Relaxed structures from a DFT study of an ordered monolayer of the phosphonic acid C18H39O3P (R-PO(OH)2 → RPO3H* + ½ H2, R = octadecyl) on bare Mo(110)

They can include metastable forms, forms that only their symmetry keeps from distorting, and reference structures, such as a clean host or a free molecule. Many lattices were held, and may come from another functional. Learned potentials proposed many of the starting structures, and made any amorphous part.

A slab (18 C, 38 H, 12 Mo, 3 O and 1 P atoms), relaxed in rev-vdW-DF2 with the first 6 atoms held:
72
Lattice="0.9076 5.1342 0 -3.6304 2.5671 0 0 0 54" pbc="T T F"
Mo -1.815 1.284 1
Mo -2.723 3.851 1
Mo 0 3.851 1
Mo 0 0 3.223
Mo -0.908 2.567 3.223
Mo -1.815 5.134 3.223
Mo -0.001 3.848 5.447
Mo -2.723 3.851 5.439
Mo -0.908 6.417 5.457
Mo -0.003 0.007 7.606
Mo -0.912 2.568 7.598
Mo -1.804 5.136 7.647
O -3.493 2.608 9.844
O -1.768 5.306 9.815
H -0.311 1.51 10.038
O -1.027 2.24 9.956
P -1.562 6.723 10.336
C -1.538 6.65 12.141
H -2.768 4.883 12.265
H -0.581 6.167 12.414
H -2.396 2.552 12.525
H -0.033 3.814 12.523
C -2.708 5.873 12.754
C -2.54 5.694 14.264
H -0.11 1.333 14.391
H -1.565 5.204 14.458
H -0.993 2.812 14.781
H -2.477 6.685 14.755
C -0.018 2.304 14.918
C 0.223 2.044 16.404
H -2.431 4.101 16.529
H -0.076 5.386 16.515
H 0.322 3.01 16.938
H -1.845 1.726 16.968
C -0.871 1.207 17.066
C -0.598 0.908 18.54
H -3.255 2.954 18.633
H -0.904 4.253 18.642
H -0.48 1.86 19.093
H -1.752 5.725 19.121
C -0.78 5.2 19.203
C -0.495 4.884 20.671
H -1.711 3.095 20.77
H 0.477 4.359 20.751
H -0.369 5.831 21.233
C -1.583 4.04 21.335
H -2.555 4.567 21.258
C -1.293 3.719 22.8
H -2.51 1.931 22.901
H -0.321 3.192 22.876
H -3.351 3.403 23.393
H -1.164 4.663 23.365
C -2.38 2.875 23.466
C -2.086 2.553 24.931
H -1.114 2.025 25.003
H -2.396 5.899 25.038
H -1.954 3.498 25.494
H 0.395 4.806 25.529
C -2.263 6.845 25.601
H -0.993 5.999 27.135
C -1.964 6.527 27.065
H -3.183 4.741 27.185
H -2.736 2.34 27.624
H -0.389 3.649 27.673
C -3.047 5.689 27.743
C -2.746 5.372 29.209
H -0.356 1.014 29.341
H -1.776 4.844 29.273
H -2.61 6.317 29.766
C -0.205 1.967 29.876
H -1.171 2.498 29.875
H 0.046 1.73 30.921

A slab (18 C, 38 H, 12 Mo, 3 O and 1 P atoms), relaxed in rev-vdW-DF2 with the first 6 atoms held:
72
Lattice="0.9076 5.1342 0 -3.6304 2.5671 0 0 0 54" pbc="T T F"
Mo -1.815 1.284 1
Mo -2.723 3.851 1
Mo 0 3.851 1
Mo 0 0 3.223
Mo -0.908 2.567 3.223
Mo -1.815 5.134 3.223
Mo -1.815 1.285 5.438
Mo -2.725 3.847 5.446
Mo -0.001 3.85 5.458
Mo -1.818 5.141 7.6
Mo 0.905 5.135 7.599
Mo -0.897 2.569 7.651
O -0.868 2.742 9.84
O -1.682 5.182 9.806
O 0.782 4.801 9.968
H -2.141 6.624 10.037
P -0.669 4.168 10.335
C -0.73 4.213 12.138
H -2.894 4.026 12.172
H -0.618 5.279 12.409
H 0.158 3.691 12.536
H -2.037 2.542 12.582
C -2.022 3.638 12.732
C -2.149 3.976 14.218
H -0.673 1.231 14.333
H -2.123 5.078 14.339
H -1.259 3.599 14.76
H -2.528 7.464 14.798
C -3.414 3.435 14.883
C 0.1 1.27 16.353
H 0.123 2.376 16.429
H -1.147 6.224 16.478
H -2.638 3.482 16.905
H -0.272 4.775 16.983
C -0.254 5.882 17.038
C -1.28 1.186 18.497
H -1.266 2.293 18.548
H -2.526 6.13 18.63
H -0.385 0.85 19.056
H -1.641 4.693 19.153
C -1.63 5.801 19.193
C -1.749 6.257 20.647
H -2.645 2.231 20.685
H -0.271 3.498 20.785
H -0.852 5.93 21.209
H -3.013 4.633 21.317
C -3.004 5.741 21.349
C 0.509 3.639 22.8
H 0.518 4.747 22.832
H -1.643 3.444 22.945
H -2.223 5.885 23.363
H -0.75 2.016 23.48
C -0.743 3.124 23.508
C -0.856 3.595 24.958
H -0.853 4.703 24.984
H -3.007 3.391 25.116
H 0.046 3.28 25.517
H -2.105 1.969 25.651
C -2.103 3.077 25.674
C -2.207 3.554 27.123
H -2.21 4.662 27.143
H -0.724 0.766 27.3
H -1.298 3.247 27.675
H -2.53 7.058 27.839
C -3.444 3.032 27.853
C 0.085 0.951 29.3
H 0.065 2.058 29.308
H -1.165 5.83 29.509
H -2.629 3.229 29.847
C -0.236 5.543 30.028
H -0.212 4.441 30.076
H -0.297 5.92 31.061

A slab (18 C, 38 H, 12 Mo, 3 O and 1 P atoms), relaxed in rev-vdW-DF2 with the first 6 atoms held:
72
Lattice="0.9076 5.1342 0 -3.6304 2.5671 0 0 0 54" pbc="T T F"
Mo -1.815 1.284 1
Mo -2.723 3.851 1
Mo 0 3.851 1
Mo 0 0 3.223
Mo -0.908 2.567 3.223
Mo -1.815 5.134 3.223
Mo -2.713 3.861 5.444
Mo -0.914 6.409 5.444
Mo 0.001 3.849 5.472
Mo -2.708 7.68 7.55
Mo -0.92 2.595 7.566
Mo -1.823 5.115 7.727
O 0.274 2.581 9.537
O -0.18 5.12 9.577
P 0.285 3.874 10.383
H -1.166 6.285 10.391
O -1.892 6.66 10.985
H -1.789 3.63 11.446
C -0.762 3.742 11.832
H -0.364 1.649 12.245
H -0.714 4.719 12.345
C -0.417 2.604 12.798
H -3.043 5.338 13.228
H -2.444 2.314 13.461
C -1.453 2.494 13.916
H -1.528 3.467 14.441
H -0.122 5.561 14.41
C -1.152 1.396 14.934
H -0.177 1.595 15.421
H -2.299 6.173 15.507
C -1.331 6.394 16
H -2.378 2.235 16.507
H -0.892 4.342 16.545
C -1.039 5.318 17.048
H -0.077 5.545 17.548
H -3.102 4.967 17.599
C -2.139 5.187 18.101
H -2.283 6.163 18.604
H -1.723 3.134 18.65
C -1.861 4.112 19.151
H -0.296 1.211 19.705
H -0.897 4.33 19.651
C -2.961 3.992 20.205
H -3.096 4.97 20.706
H -2.554 1.938 20.757
C -2.688 2.917 21.257
H -1.723 3.131 21.756
H -0.216 5.157 21.813
C -0.158 0.235 22.312
H -0.29 1.214 22.813
H -2.47 5.882 22.866
C -2.609 6.861 23.366
H -2.554 1.943 23.87
H -1.048 3.956 23.911
C -0.085 4.176 24.416
H -0.226 5.156 24.913
H 0.331 2.123 24.979
C 0.187 3.105 25.475
H -1.884 2.764 26.01
H -2.483 5.893 25.981
C -0.925 2.987 26.52
H -1.071 3.97 27.012
H -0.491 0.942 27.094
C -0.658 1.921 27.586
H 0.288 2.156 28.114
H -1.823 6.685 28.077
C -1.79 1.788 28.608
H -1.959 2.768 29.092
H -0.458 4.866 29.226
C -0.615 5.862 29.679
H -0.618 0.971 30.262
H -1.458 5.781 30.386

A slab (36 C, 76 H, 28 Mo, 6 O and 2 P atoms), relaxed in rev-vdW-DF2 with the first 14 atoms held:
148
Lattice="4.538 10.2683 0 -3.6304 2.5671 0 0 0 54" pbc="T T F"
Mo -1.815 1.284 1
Mo -2.723 3.851 1
Mo 0 3.851 1
Mo -0.908 6.418 1
Mo 1.815 6.418 1
Mo 0.908 8.985 1
Mo 3.63 8.985 1
Mo 0 0 3.223
Mo -0.908 2.567 3.223
Mo -1.815 5.134 3.223
Mo 0.908 5.134 3.223
Mo 0 7.701 3.223
Mo 2.723 7.701 3.223
Mo 1.815 10.268 3.223
Mo 1.824 6.416 5.414
Mo -2.718 3.855 5.473
Mo -0.009 3.852 5.479
Mo -0.916 6.417 5.469
Mo 0.914 8.974 5.464
Mo 3.632 8.982 5.47
Mo 2.71 11.547 5.453
Mo -0.002 7.714 7.536
Mo -0.937 2.59 7.573
Mo 0.924 5.152 7.572
Mo 1.843 10.305 7.624
Mo 0.911 12.798 7.619
Mo 2.751 7.659 7.655
Mo -1.816 5.161 7.763
O -0.255 5.165 9.494
O 2.95 10.28 9.538
O 0.284 2.625 9.597
O 3.005 7.733 9.885
P -0.101 3.91 10.385
P 2.721 9.109 10.53
H 0.507 9.52 10.549
H -2.257 3.961 10.567
O -1.487 3.684 11.144
H -1.543 6.83 11.088
O 1.264 9.123 11.129
H 1.2 11.956 11.514
C 1.134 4.216 11.649
H 0.814 6.359 11.794
C 3.809 9.363 11.935
H -1.098 1.233 12.029
H 1.188 3.322 12.296
C 0.931 5.494 12.473
H 0.125 11.04 12.584
C 3.519 10.646 12.725
H -0.596 8.426 12.8
H -0.002 5.414 13.062
H -2.589 3.312 13.229
H 2.538 10.558 13.225
C 2.118 5.74 13.409
H 1.723 7.851 13.692
C 0.075 0.659 13.755
H -0.388 2.773 13.902
H -1.347 7.41 14.038
C 1.941 6.961 14.313
H 1.082 12.628 14.436
C -0.162 1.925 14.578
H 0.422 9.952 14.555
H -1.705 4.996 14.805
H 1.05 6.817 14.956
H -1.063 1.801 15.21
C 3.161 7.234 15.197
C -2.592 4.845 15.454
H 2.747 9.335 15.516
H 0.574 4.381 15.687
H -0.246 8.902 15.804
H -2.343 3.981 16.099
C 2.993 8.44 16.121
C 0.835 3.514 16.325
H 1.473 11.446 16.321
H -0.702 6.59 16.502
H 2.117 8.277 16.78
H -0.038 3.357 16.989
C 0.594 11.297 16.98
C -1.57 6.419 17.171
H -0.732 0.566 17.271
H 1.602 5.949 17.459
H 0.832 10.409 17.595
H -1.3 5.542 17.79
C 4.064 9.951 17.887
H -1.999 2.721 18.051
C 1.872 5.068 18.074
H 0.339 8.134 18.238
H 3.198 9.794 18.56
C -2.864 2.559 18.725
H 1.009 4.895 18.746
C -0.523 7.956 18.912
H 0.328 2.092 19.022
H 2.652 7.482 19.227
H 1.935 11.944 19.338
H -0.25 7.07 19.518
C -3.031 3.777 19.634
H -0.931 4.275 19.785
C -0.702 9.163 19.83
H 1.397 9.661 19.982
H -0.259 1.042 20.313
C -1.789 4.099 20.464
H 2.071 6.416 20.509
C 0.54 9.48 20.661
H 1.383 3.625 20.774
H 3.713 9.004 20.986
H -1.512 3.215 21.071
H 0.817 8.592 21.262
C -1.965 5.31 21.38
H 0.133 5.82 21.528
C 0.366 10.684 21.585
H 2.463 11.191 21.724
H 0.811 2.562 22.062
C -0.723 5.637 22.208
H 3.144 7.932 22.268
C 1.612 11.003 22.408
H -1.184 7.73 22.525
H -3.393 2.821 22.744
H -0.441 4.754 22.812
H 1.897 10.114 23.003
C -0.903 6.845 23.128
H 1.193 7.353 23.282
C 1.437 12.202 23.338
H -1.011 2.466 23.466
H -1.76 6.661 23.806
C 0.337 7.167 23.961
H 0.589 12.01 24.024
C -1.853 2.257 24.156
H -0.1 9.262 24.291
H -2.34 4.333 24.526
H 0.618 6.279 24.559
H -1.551 1.364 24.735
C 0.161 8.368 24.889
C -2.031 3.442 25.105
H 2.265 8.821 25.057
H 0.062 3.959 25.204
H -0.703 8.192 25.56
C 1.402 8.663 25.731
H -2.865 3.23 25.802
C -0.771 3.768 25.907
H 1.019 10.785 26.077
H -1.212 5.874 26.282
H 1.652 7.769 26.332
H -0.473 2.879 26.491
C 1.246 9.872 26.652
C -0.933 4.966 26.842
H 2.166 10.06 27.23
H 0 5.181 27.388
H 0.424 9.721 27.371
H -1.723 4.784 27.59
